Relaxed structures from a DFT study of B in place of Al paired with Sc in place of Al at the 180° domain wall on (21-30) in wurtzite AlN

They can include metastable forms and reference structures, such as a clean host or a free molecule. Learned potentials proposed many of the starting structures, and made any amorphous part.

The defect with the wall at one place (Al106BN108Sc), relaxed in r2SCAN+rVV10:
216
Lattice="9.9454 0 0 0 8.2116 0 -0.0002 2.931 27.5021" pbc="T T T"
N 2.641 0.242 0.37
N 7.616 0.24 0.369
Al 4.556 0.253 0.376
Al 9.531 0.252 0.371
N 0.153 1.987 0.705
Al 2.069 1.973 0.712
N 5.128 1.984 0.711
Al 7.043 1.971 0.713
N 2.637 5.528 1.391
Al 4.557 5.53 1.4
N 7.613 5.526 1.39
Al 9.534 5.531 1.393
N 0.168 7.281 1.705
Al 2.055 7.274 1.698
N 5.141 7.28 1.707
Al 7.029 7.272 1.697
N 2.651 2.59 2.385
Al 4.542 2.588 2.381
N 7.624 2.589 2.385
Al 9.515 2.588 2.379
N 0.165 4.343 2.721
Al 2.057 4.347 2.717
N 5.138 4.343 2.724
Al 7.031 4.347 2.716
N 2.647 7.867 3.398
Al 4.544 7.869 3.403
N 7.619 7.866 3.397
Al 9.516 7.869 3.401
N 0.16 1.416 3.739
Al 2.059 1.413 3.741
N 5.133 1.416 3.74
Al 7.032 1.413 3.74
N 2.647 4.931 4.415
Al 4.544 4.931 4.418
N 7.62 4.931 4.414
Al 9.517 4.931 4.417
N 0.16 6.692 4.753
Al 2.06 6.692 4.752
N 5.133 6.691 4.753
Al 7.032 6.691 4.751
N 2.646 2 5.436
Al 4.545 1.999 5.436
N 7.619 2 5.434
Al 9.518 2 5.436
N 0.16 3.761 5.772
Al 2.057 3.761 5.769
N 5.133 3.76 5.772
Al 7.03 3.76 5.766
N 2.646 7.275 6.449
Al 4.544 7.278 6.447
N 7.619 7.275 6.447
Al 9.517 7.278 6.448
N 0.159 0.825 6.792
Al 2.056 0.823 6.786
N 5.131 0.824 6.79
Al 7.029 0.822 6.784
N 2.649 4.349 7.464
Al 4.541 4.344 7.469
N 7.623 4.349 7.46
Al 9.515 4.344 7.471
N 0.163 6.102 7.804
Al 2.054 6.103 7.808
N 5.136 6.101 7.802
Al 7.027 6.102 7.805
N 2.651 1.412 8.483
Al 4.538 1.417 8.489
N 7.625 1.411 8.479
Al 9.512 1.418 8.492
N 0.147 3.165 8.802
Al 2.068 3.162 8.791
N 5.121 3.164 8.794
Al 7.041 3.161 8.783
N 2.637 6.707 9.479
Al 4.553 6.719 9.475
N 7.613 6.706 9.475
Al 9.528 6.72 9.478
Al 2.067 8.44 9.816
N 5.125 8.45 9.818
Al 7.04 8.437 9.81
N 0.151 8.453 9.826
Al 0.254 3.773 10.583
N 2.167 3.761 10.572
Al 5.226 3.772 10.572
N 7.142 3.762 10.56
Al 2.739 5.492 10.914
N 4.654 5.504 10.908
Al 7.711 5.493 10.908
N 9.627 5.507 10.915
N 2.171 9.047 11.596
Al 5.224 9.05 11.598
N 7.146 9.046 11.588
Al 0.253 9.05 11.609
Al 2.752 2.582 11.901
N 4.639 2.588 11.903
Al 7.73 2.581 11.884
N 9.617 2.589 11.923
Al 0.267 6.112 12.587
N 2.158 6.111 12.587
Al 5.238 6.108 12.579
N 7.13 6.113 12.579
Al 2.751 7.867 12.923
N 4.644 7.862 12.924
Al 7.723 7.869 12.918
N 9.616 7.867 12.941
Al 0.262 3.179 13.627
N 2.157 3.175 13.601
Al 5.239 3.177 13.597
N 7.137 3.178 13.569
Al 2.747 4.933 13.942
N 4.646 4.934 13.938
Al 7.723 4.931 13.927
N 9.62 4.944 13.951
Al 0.263 8.457 14.64
N 2.156 8.451 14.621
Al 5.237 8.452 14.619
N 7.137 8.457 14.617
N 4.639 1.997 14.942
Al 7.716 2.016 14.929
Al 2.748 1.999 14.95
N 9.622 2.002 15.005
Al 0.26 5.531 15.65
N 2.155 5.522 15.634
Al 5.239 5.522 15.629
N 7.136 5.525 15.607
Al 2.749 7.278 15.97
N 4.639 7.278 15.963
Al 7.719 7.265 15.962
N 9.623 7.307 16.017
N 2.189 2.593 16.649
Al 5.201 2.597 16.638
N 7.083 2.662 16.557
Al 0.305 2.594 16.705
N 9.614 4.341 16.988
Al 2.755 4.356 16.989
N 4.644 4.361 16.991
Al 7.713 4.367 16.97
N 7.088 7.729 17.654
N 2.189 7.844 17.677
Al 5.203 7.838 17.671
Al 0.304 7.861 17.727
Al 2.693 9.626 18.032
N 4.636 9.623 18.021
Sc 7.731 9.63 18.045
N 9.824 9.677 18.209
Al 0.264 4.865 18.689
N 2.151 4.921 18.68
Al 5.233 4.908 18.696
N 7.145 4.877 18.705
Al 7.717 6.638 19.032
N 9.617 6.64 19.027
Al 2.756 6.669 19.032
N 4.647 6.669 19.037
B 0.34 10.197 19.696
N 1.988 10.21 19.72
Al 5.191 10.213 19.732
N 7.045 10.245 19.84
N 9.694 3.55 19.998
Al 2.69 3.741 20.04
N 4.59 3.749 20.04
Al 7.763 3.72 20.066
Al 0.268 7.307 20.679
N 2.155 7.27 20.71
Al 5.233 7.288 20.716
N 7.147 7.297 20.714
N 9.696 9.157 20.895
Al 2.691 9.039 21.049
N 4.592 9.031 21.056
Al 7.763 9.059 21.06
Al 0.268 4.307 21.698
N 2.155 4.346 21.735
Al 5.235 4.341 21.717
N 7.146 4.358 21.729
N 9.625 6.102 22.024
Al 2.751 6.102 22.062
N 4.652 6.101 22.064
Al 7.726 6.112 22.064
N 2.157 9.63 22.75
Al 5.234 9.619 22.736
Al 0.269 9.651 22.689
N 7.145 9.618 22.752
Al 2.757 3.173 23.078
N 4.656 3.171 23.077
Al 7.722 3.175 23.081
N 9.615 3.18 23.075
Al 0.268 6.685 23.73
N 2.164 6.688 23.752
Al 5.239 6.689 23.755
N 7.138 6.689 23.758
N 9.627 8.454 24.047
Al 2.752 8.447 24.088
N 4.651 8.448 24.095
Al 7.73 8.445 24.093
Al 0.269 3.758 24.768
N 2.161 3.762 24.769
Al 5.24 3.756 24.776
N 7.131 3.762 24.772
Al 2.756 5.516 25.111
N 4.646 5.513 25.109
Al 7.729 5.515 25.113
N 9.621 5.518 25.096
Al 0.269 9.042 25.768
N 2.155 9.035 25.782
Al 5.244 9.041 25.793
N 7.132 9.034 25.786
Al 2.739 10.784 26.092
N 4.66 10.786 26.101
Al 7.713 10.784 26.092
N 9.633 10.787 26.092
Al 0.256 6.133 26.772
N 2.171 6.119 26.781
Al 5.228 6.131 26.781
N 7.144 6.117 26.783
Al 7.715 7.849 27.115
Al 2.74 7.852 27.114
N 4.656 7.862 27.122
N 9.629 7.866 27.107

The defect with the wall at one place (Al106BN108Sc), relaxed in r2SCAN+rVV10:
216
Lattice="9.9454 0 0 0 8.2116 0 -0.0002 2.931 27.5021" pbc="T T T"
N 2.64 0.239 0.376
N 7.614 0.242 0.363
Al 4.554 0.253 0.379
Al 9.529 0.251 0.383
N 0.154 1.984 0.717
Al 2.069 1.97 0.719
N 5.126 1.985 0.713
Al 7.043 1.972 0.711
N 2.636 5.524 1.399
Al 4.556 5.528 1.405
N 7.609 5.524 1.391
Al 9.53 5.529 1.409
N 0.168 7.279 1.719
Al 2.054 7.271 1.706
N 5.137 7.278 1.709
Al 7.025 7.271 1.685
N 2.65 2.588 2.392
Al 4.541 2.588 2.384
N 7.624 2.592 2.381
Al 9.515 2.588 2.389
N 0.163 4.343 2.739
Al 2.056 4.345 2.728
N 5.139 4.341 2.73
Al 7.031 4.346 2.72
N 2.645 7.864 3.408
Al 4.54 7.868 3.406
N 7.62 7.867 3.367
Al 9.516 7.866 3.419
Al 2.058 1.412 3.75
N 5.133 1.414 3.741
Al 7.033 1.407 3.727
N 0.161 1.417 3.752
N 2.651 4.927 4.424
Al 4.546 4.929 4.425
N 7.615 4.936 4.421
Al 9.515 4.933 4.437
Al 7.031 6.707 4.723
N 0.17 6.685 4.78
Al 2.062 6.686 4.763
N 5.127 6.693 4.76
N 2.649 1.998 5.443
Al 4.544 1.996 5.437
N 7.62 2.003 5.406
Al 9.516 2.008 5.447
Al 7.029 3.74 5.759
N 0.171 3.774 5.795
Al 2.062 3.76 5.78
N 5.126 3.757 5.783
N 7.672 7.37 6.338
N 2.612 7.263 6.473
Al 4.526 7.266 6.462
Al 9.543 7.298 6.477
N 0.176 0.838 6.798
Al 2.064 0.827 6.8
N 5.128 0.819 6.792
Al 7.03 0.849 6.767
N 7.672 4.18 7.451
N 2.611 4.347 7.486
Al 4.525 4.343 7.478
Al 9.544 4.306 7.517
N 5.092 6.098 7.817
Al 1.998 6.109 7.855
Sc 7.188 6.112 7.858
N 0.034 6.148 7.991
Al 9.517 1.336 8.5
N 2.649 1.387 8.505
Al 4.555 1.388 8.497
N 7.622 1.362 8.493
N 0.176 3.105 8.85
Al 2.066 3.149 8.838
Al 7.03 3.116 8.833
N 5.127 3.157 8.827
N 2.667 6.686 9.505
Al 4.541 6.685 9.505
B 9.481 6.711 9.602
N 7.892 6.741 9.694
N 0.114 8.252 9.822
Al 2.029 8.404 9.837
N 5.182 8.425 9.845
Al 7.091 8.442 9.89
N 2.648 3.78 10.52
Al 4.556 3.771 10.517
N 7.625 3.758 10.513
Al 9.519 3.794 10.486
N 0.112 5.64 10.723
Al 2.029 5.542 10.828
N 5.185 5.527 10.848
Al 7.094 5.525 10.9
N 2.644 9.035 11.513
Al 4.552 9.033 11.523
Al 9.522 9.011 11.514
N 7.632 9.062 11.568
N 0.165 2.591 11.834
Al 2.065 2.588 11.858
N 5.134 2.586 11.866
Al 7.035 2.597 11.881
N 2.647 6.106 12.527
Al 4.555 6.106 12.539
Al 9.521 6.135 12.509
N 7.629 6.111 12.592
N 0.171 7.877 12.886
Al 2.065 7.868 12.877
N 5.135 7.868 12.886
Al 7.033 7.873 12.899
Al 9.523 3.173 13.54
N 2.649 3.168 13.555
Al 4.546 3.172 13.559
N 7.625 3.178 13.569
N 0.167 4.938 13.859
Al 2.063 4.93 13.881
N 5.133 4.932 13.9
Al 7.032 4.93 13.916
N 2.656 8.456 14.571
Al 4.547 8.452 14.583
N 7.628 8.46 14.587
Al 9.52 8.455 14.579
N 0.168 2.002 14.905
Al 2.058 1.998 14.915
N 5.141 1.998 14.914
Al 7.032 2.001 14.924
N 2.655 5.518 15.581
Al 4.542 5.525 15.599
N 7.634 5.519 15.603
Al 9.521 5.525 15.579
N 0.156 7.27 15.899
Al 2.074 7.268 15.894
N 5.127 7.27 15.908
Al 7.049 7.268 15.905
N 2.643 2.6 16.585
Al 4.558 2.615 16.586
N 7.616 2.604 16.592
Al 9.531 2.616 16.58
N 0.16 4.348 16.914
Al 2.073 4.333 16.916
N 5.13 4.347 16.928
Al 7.046 4.335 16.928
Al 0.257 7.877 17.68
N 2.172 7.865 17.675
Al 5.229 7.879 17.686
N 7.144 7.868 17.683
Al 2.743 9.597 18.019
N 4.658 9.611 18.019
Al 7.718 9.598 18.023
N 9.634 9.611 18.014
Al 0.255 4.944 18.701
N 2.175 4.94 18.695
Al 5.227 4.944 18.71
N 7.147 4.942 18.704
Al 2.757 6.686 19.005
N 4.644 6.694 19.016
Al 7.731 6.688 19.009
N 9.618 6.693 19.012
Al 0.271 10.213 19.687
N 2.162 10.214 19.692
Al 5.243 10.214 19.69
N 7.135 10.215 19.694
Al 2.755 3.76 20.024
N 4.646 3.756 20.032
Al 7.729 3.76 20.026
N 9.621 3.756 20.028
Al 0.269 7.281 20.709
N 2.166 7.279 20.704
Al 5.241 7.282 20.712
N 7.138 7.28 20.707
Al 2.753 9.037 21.048
N 4.652 9.04 21.048
Al 7.726 9.038 21.049
N 9.624 9.04 21.046
Al 0.268 4.343 21.724
N 2.164 4.343 21.721
Al 5.24 4.343 21.727
N 7.138 4.343 21.723
Al 2.752 6.104 22.059
N 4.651 6.104 22.06
Al 7.725 6.104 22.059
N 9.624 6.104 22.059
Al 0.266 9.623 22.743
N 2.165 9.623 22.742
Al 5.238 9.623 22.744
N 7.138 9.624 22.742
Al 2.754 3.172 23.075
N 4.651 3.172 23.079
Al 7.727 3.172 23.075
N 9.624 3.172 23.078
Al 0.267 6.689 23.755
N 2.165 6.687 23.755
Al 5.239 6.69 23.755
N 7.138 6.687 23.754
Al 2.755 8.445 24.092
N 4.652 8.448 24.097
Al 7.727 8.445 24.091
N 9.624 8.447 24.097
Al 0.269 3.755 24.777
N 2.16 3.76 24.77
Al 5.241 3.756 24.777
N 7.133 3.76 24.767
Al 2.756 5.514 25.114
N 4.646 5.513 25.109
Al 7.729 5.514 25.112
N 9.62 5.512 25.11
Al 0.271 9.04 25.798
N 2.158 9.033 25.788
Al 5.243 9.041 25.797
N 7.131 9.034 25.787
Al 2.739 10.783 26.095
N 4.659 10.787 26.103
Al 7.716 10.784 26.09
N 9.636 10.786 26.104
Al 0.256 6.129 26.784
N 2.171 6.115 26.786
Al 5.227 6.131 26.782
N 7.142 6.118 26.781
Al 2.74 7.849 27.121
Al 7.716 7.848 27.117
N 4.655 7.862 27.126
N 9.631 7.861 27.128

The defect with the wall at one place (Al106BN108Sc), relaxed in r2SCAN+rVV10:
216
Lattice="9.9454 0 0 0 8.2116 0 -0.0002 2.931 27.5021" pbc="T T T"
N 2.638 0.24 0.372
N 7.611 0.24 0.371
Al 4.553 0.253 0.377
Al 9.526 0.252 0.377
N 0.15 1.985 0.713
Al 2.066 1.971 0.715
N 5.123 1.985 0.712
Al 7.039 1.971 0.713
N 2.633 5.526 1.394
Al 4.553 5.529 1.402
N 7.606 5.526 1.393
Al 9.527 5.529 1.403
N 0.163 7.28 1.711
Al 2.05 7.273 1.701
N 5.136 7.279 1.709
Al 7.023 7.272 1.699
N 2.646 2.589 2.388
Al 4.537 2.588 2.382
N 7.619 2.589 2.386
Al 9.51 2.588 2.385
N 0.16 4.342 2.729
Al 2.052 4.346 2.721
N 5.133 4.341 2.726
Al 7.025 4.346 2.718
N 2.64 7.866 3.401
Al 4.538 7.868 3.404
N 7.614 7.865 3.399
Al 9.511 7.869 3.408
N 0.154 1.416 3.748
Al 2.052 1.413 3.744
N 5.127 1.415 3.74
Al 7.026 1.413 3.739
N 2.64 4.93 4.419
Al 4.537 4.929 4.42
N 7.614 4.93 4.415
Al 9.511 4.931 4.424
N 0.153 6.692 4.761
Al 2.053 6.691 4.756
N 5.126 6.69 4.754
Al 7.026 6.689 4.752
N 2.638 1.999 5.439
Al 4.538 1.998 5.435
N 7.613 2 5.431
Al 9.512 1.999 5.446
N 0.153 3.762 5.781
Al 2.05 3.76 5.773
N 5.125 3.758 5.773
Al 7.023 3.76 5.766
Al 4.537 7.275 6.448
N 7.611 7.272 6.448
N 2.638 7.274 6.453
Al 9.508 7.279 6.457
N 0.151 0.826 6.809
Al 2.046 0.822 6.789
N 5.123 0.823 6.787
Al 7.022 0.82 6.775
N 2.641 4.348 7.469
Al 4.535 4.34 7.471
N 7.615 4.349 7.459
Al 9.506 4.348 7.479
N 0.152 6.107 7.819
Al 2.043 6.102 7.811
N 5.13 6.097 7.802
Al 7.022 6.101 7.809
N 2.636 1.414 8.484
Al 4.523 1.417 8.483
N 7.621 1.407 8.462
Al 9.507 1.419 8.518
N 0.134 3.175 8.815
Al 2.055 3.164 8.796
N 5.117 3.158 8.795
Al 7.038 3.153 8.776
N 2.623 6.703 9.483
Al 4.538 6.71 9.471
N 7.609 6.711 9.482
Al 9.527 6.733 9.498
Al 2.071 8.44 9.823
N 5.095 8.44 9.806
Al 7.009 8.445 9.78
N 0.152 8.459 9.873
N 7.15 3.761 10.543
Al 0.248 3.789 10.596
N 2.159 3.761 10.576
Al 5.234 3.772 10.572
Al 2.737 5.488 10.914
N 4.644 5.498 10.901
Al 7.708 5.477 10.903
N 9.63 5.539 10.956
N 7.101 9.117 11.507
N 2.217 9.052 11.595
Al 5.189 9.053 11.587
Al 0.313 9.06 11.667
Al 2.766 2.593 11.904
N 4.646 2.6 11.911
Al 7.726 2.599 11.883
N 9.615 2.584 11.913
N 7.085 5.969 12.576
Al 0.311 6.106 12.645
N 2.189 6.088 12.6
Al 5.208 6.078 12.586
N 4.636 7.858 12.945
Al 2.704 7.865 12.953
Sc 7.74 7.866 12.961
N 9.828 7.917 13.135
Al 0.271 3.112 13.615
N 7.152 3.118 13.624
N 2.157 3.162 13.599
Al 5.241 3.151 13.619
N 9.621 4.884 13.949
Al 2.761 4.908 13.954
N 4.651 4.91 13.957
Al 7.72 4.878 13.953
B 0.346 8.438 14.623
N 1.993 8.45 14.642
Al 5.199 8.453 14.654
N 7.051 8.485 14.758
N 9.7 1.792 14.92
Al 2.694 1.982 14.96
N 4.595 1.989 14.96
Al 7.767 1.96 14.985
Al 0.272 5.549 15.6
N 2.159 5.511 15.631
Al 5.237 5.528 15.636
N 7.151 5.538 15.634
N 9.7 7.398 15.817
Al 2.696 7.28 15.971
N 4.596 7.271 15.976
Al 7.766 7.3 15.98
Al 0.272 2.549 16.62
Al 5.24 2.582 16.638
N 7.151 2.598 16.65
N 2.16 2.587 16.657
N 9.628 4.344 16.945
Al 2.755 4.343 16.983
N 4.657 4.342 16.984
Al 7.73 4.353 16.985
Al 0.274 7.892 17.609
N 2.161 7.871 17.67
Al 5.239 7.859 17.655
N 7.149 7.858 17.672
Al 2.76 9.624 18.002
N 4.66 9.622 17.998
Al 7.724 9.626 18.005
N 9.619 9.631 17.996
Al 0.271 4.927 18.652
N 2.167 4.931 18.673
Al 5.242 4.93 18.677
N 7.141 4.932 18.678
Al 2.754 6.691 19.012
N 4.653 6.69 19.014
Al 7.731 6.689 19.017
N 9.629 6.696 18.966
Al 0.27 10.212 19.686
N 2.168 10.211 19.693
Al 5.241 10.21 19.694
N 7.138 10.211 19.696
Al 2.755 3.759 20.028
N 4.652 3.757 20.03
Al 7.729 3.758 20.029
N 9.627 3.762 20.018
Al 0.267 7.277 20.682
N 2.164 7.276 20.704
Al 5.242 7.276 20.706
N 7.142 7.276 20.708
Al 2.753 9.035 21.046
N 4.652 9.035 21.047
Al 7.728 9.036 21.047
N 9.626 9.036 21.038
Al 0.268 4.345 21.715
N 2.165 4.344 21.721
Al 5.24 4.344 21.723
N 7.138 4.344 21.722
N 9.625 6.106 22.046
Al 2.752 6.104 22.059
N 4.651 6.103 22.06
Al 7.727 6.103 22.061
Al 0.266 9.621 22.736
N 2.164 9.622 22.74
Al 5.238 9.622 22.742
N 7.138 9.622 22.741
Al 2.753 3.171 23.073
N 4.651 3.172 23.077
Al 7.727 3.171 23.073
N 9.624 3.172 23.071
Al 0.266 6.69 23.745
N 2.163 6.687 23.753
Al 5.239 6.689 23.753
N 7.137 6.687 23.754
Al 2.753 8.445 24.09
N 4.651 8.447 24.096
Al 7.726 8.445 24.09
N 9.623 8.448 24.093
Al 0.267 3.755 24.771
N 2.159 3.76 24.767
Al 5.239 3.756 24.775
N 7.132 3.76 24.767
Al 2.754 5.514 25.111
N 4.645 5.513 25.107
Al 7.727 5.513 25.112
N 9.619 5.513 25.103
Al 0.269 9.041 25.793
N 2.155 9.034 25.785
Al 5.241 9.041 25.795
N 7.128 9.034 25.786
Al 2.737 10.784 26.092
N 4.658 10.787 26.101
Al 7.711 10.784 26.092
N 9.631 10.788 26.1
Al 0.253 6.13 26.779
N 2.168 6.116 26.782
Al 5.225 6.131 26.78
N 7.141 6.117 26.782
Al 2.738 7.849 27.117
Al 7.712 7.849 27.117
N 4.653 7.862 27.123
N 9.627 7.862 27.123

The defect with the wall at one place (Al106BN108Sc), relaxed in r2SCAN+rVV10:
216
Lattice="9.9454 0 0 0 8.2116 0 -0.0002 2.931 27.5021" pbc="T T T"
N 2.637 0.24 0.371
N 7.611 0.24 0.371
Al 4.552 0.253 0.377
Al 9.525 0.253 0.378
N 0.15 1.986 0.712
Al 2.065 1.971 0.714
N 5.123 1.985 0.711
Al 7.039 1.971 0.713
N 2.632 5.526 1.394
Al 4.553 5.53 1.402
N 7.606 5.526 1.393
Al 9.526 5.53 1.403
N 0.162 7.28 1.712
Al 2.049 7.273 1.7
N 5.135 7.28 1.709
Al 7.022 7.273 1.699
N 2.645 2.59 2.387
Al 4.536 2.589 2.38
N 7.619 2.59 2.385
Al 9.509 2.589 2.384
N 0.159 4.343 2.73
Al 2.051 4.347 2.721
N 5.132 4.342 2.727
Al 7.024 4.347 2.719
N 2.639 7.866 3.401
Al 4.536 7.869 3.403
N 7.612 7.866 3.399
Al 9.509 7.869 3.408
N 0.153 1.416 3.746
Al 2.051 1.413 3.741
N 5.126 1.416 3.738
Al 7.024 1.414 3.737
N 2.639 4.931 4.42
Al 4.536 4.931 4.42
N 7.612 4.931 4.417
Al 9.509 4.932 4.425
N 0.151 6.693 4.763
Al 2.051 6.692 4.756
N 5.125 6.692 4.754
Al 7.024 6.691 4.753
N 2.636 2 5.435
Al 4.535 1.999 5.43
N 7.612 2.002 5.428
Al 9.51 2 5.442
N 0.151 3.761 5.781
Al 2.049 3.76 5.775
N 5.124 3.758 5.772
Al 7.023 3.76 5.771
Al 4.535 7.277 6.449
N 7.609 7.278 6.449
N 2.635 7.278 6.454
Al 9.507 7.28 6.462
N 0.149 0.829 6.806
Al 2.044 0.827 6.787
N 5.122 0.827 6.783
Al 7.021 0.828 6.774
N 2.636 4.345 7.469
Al 4.535 4.345 7.464
N 7.608 4.345 7.464
Al 9.505 4.348 7.474
N 0.143 6.109 7.826
Al 2.041 6.102 7.805
N 5.122 6.103 7.802
Al 7.02 6.102 7.801
N 2.632 1.418 8.48
Al 4.523 1.413 8.476
N 7.617 1.416 8.46
Al 9.508 1.413 8.514
N 0.154 3.178 8.833
Al 2.042 3.172 8.826
N 5.128 3.165 8.818
Al 7.022 3.165 8.82
N 2.633 6.69 9.498
Al 4.516 6.694 9.495
N 7.61 6.698 9.503
Al 9.502 6.706 9.533
Al 2.068 8.442 9.812
N 5.085 8.438 9.798
Al 7.004 8.452 9.77
N 0.142 8.45 9.867
N 2.625 3.772 10.497
Al 4.541 3.786 10.487
N 7.62 3.783 10.476
Al 9.532 3.806 10.51
Al 2.07 5.509 10.839
N 5.097 5.52 10.822
Al 7.01 5.487 10.81
N 0.15 5.547 10.885
N 7.091 9.12 11.495
N 2.21 9.043 11.588
Al 5.187 9.059 11.577
Al 0.311 9.061 11.658
Al 2.748 2.569 11.937
N 4.652 2.587 11.933
Al 7.705 2.584 11.914
N 9.625 2.569 11.93
N 7.105 5.976 12.599
N 2.218 6.09 12.621
Al 5.191 6.087 12.617
Al 0.313 6.114 12.688
Al 2.712 7.86 12.949
N 4.636 7.864 12.942
Sc 7.744 7.863 12.947
N 9.828 7.918 13.134
Al 0.273 3.11 13.609
Al 5.245 3.149 13.615
N 7.149 3.121 13.632
N 2.154 3.164 13.606
Al 2.768 4.907 13.953
N 4.652 4.904 13.96
Al 7.729 4.88 13.951
N 9.624 4.879 13.954
B 0.348 8.441 14.625
N 1.996 8.451 14.64
Al 5.204 8.455 14.652
N 7.057 8.482 14.752
N 9.703 1.791 14.923
Al 2.697 1.98 14.966
N 4.598 1.989 14.962
Al 7.771 1.956 14.988
Al 0.277 5.545 15.607
N 2.163 5.508 15.633
Al 5.243 5.526 15.64
N 7.156 5.535 15.637
N 9.704 7.396 15.817
Al 2.698 7.279 15.969
N 4.6 7.27 15.973
Al 7.769 7.298 15.976
Al 0.275 2.547 16.621
Al 5.243 2.58 16.639
N 2.163 2.586 16.659
N 7.154 2.596 16.651
N 9.631 4.341 16.948
Al 2.758 4.342 16.985
N 4.66 4.341 16.986
Al 7.733 4.351 16.986
Al 0.277 7.891 17.609
N 2.164 7.869 17.669
Al 5.242 7.858 17.653
N 7.152 7.857 17.669
Al 2.763 9.623 18.003
N 4.662 9.62 17.999
Al 7.726 9.624 18.006
N 9.621 9.629 17.998
Al 0.274 4.925 18.654
N 2.17 4.93 18.674
Al 5.245 4.929 18.678
N 7.144 4.931 18.68
Al 2.756 6.691 19.012
N 4.656 6.689 19.013
Al 7.733 6.688 19.016
N 9.632 6.695 18.967
Al 0.272 10.21 19.687
N 2.17 10.209 19.694
Al 5.243 10.208 19.694
N 7.14 10.21 19.697
Al 2.757 3.758 20.029
N 4.654 3.756 20.031
Al 7.73 3.757 20.03
N 9.628 3.761 20.019
Al 0.269 7.276 20.683
N 2.166 7.275 20.704
Al 5.244 7.275 20.706
N 7.144 7.275 20.708
Al 2.755 9.034 21.046
N 4.654 9.034 21.047
Al 7.729 9.035 21.047
N 9.627 9.035 21.039
Al 0.269 4.344 21.716
N 2.166 4.343 21.721
Al 5.241 4.343 21.724
N 7.14 4.343 21.722
N 9.627 6.105 22.047
Al 2.754 6.103 22.059
N 4.652 6.103 22.06
Al 7.729 6.102 22.061
Al 0.267 9.62 22.737
N 2.166 9.621 22.74
Al 5.239 9.621 22.742
N 7.139 9.622 22.741
Al 2.754 3.171 23.073
N 4.652 3.171 23.077
Al 7.728 3.17 23.074
N 9.625 3.172 23.072
Al 0.267 6.69 23.745
N 2.164 6.686 23.752
Al 5.239 6.689 23.753
N 7.138 6.686 23.754
Al 2.754 8.444 24.09
N 4.651 8.447 24.096
Al 7.727 8.445 24.091
N 9.624 8.447 24.093
Al 0.267 3.755 24.772
N 2.159 3.759 24.767
Al 5.24 3.755 24.775
N 7.132 3.759 24.767
Al 2.754 5.513 25.111
N 4.645 5.512 25.107
Al 7.728 5.513 25.112
N 9.619 5.513 25.103
Al 0.269 9.04 25.794
N 2.156 9.034 25.785
Al 5.241 9.041 25.795
N 7.129 9.034 25.786
Al 2.737 10.784 26.092
N 4.658 10.787 26.101
Al 7.711 10.784 26.092
N 9.632 10.788 26.1
Al 0.252 6.131 26.778
N 2.168 6.116 26.782
Al 5.225 6.131 26.779
N 7.141 6.117 26.782
Al 2.738 7.849 27.117
Al 7.712 7.849 27.117
N 4.653 7.862 27.124
N 9.627 7.862 27.123
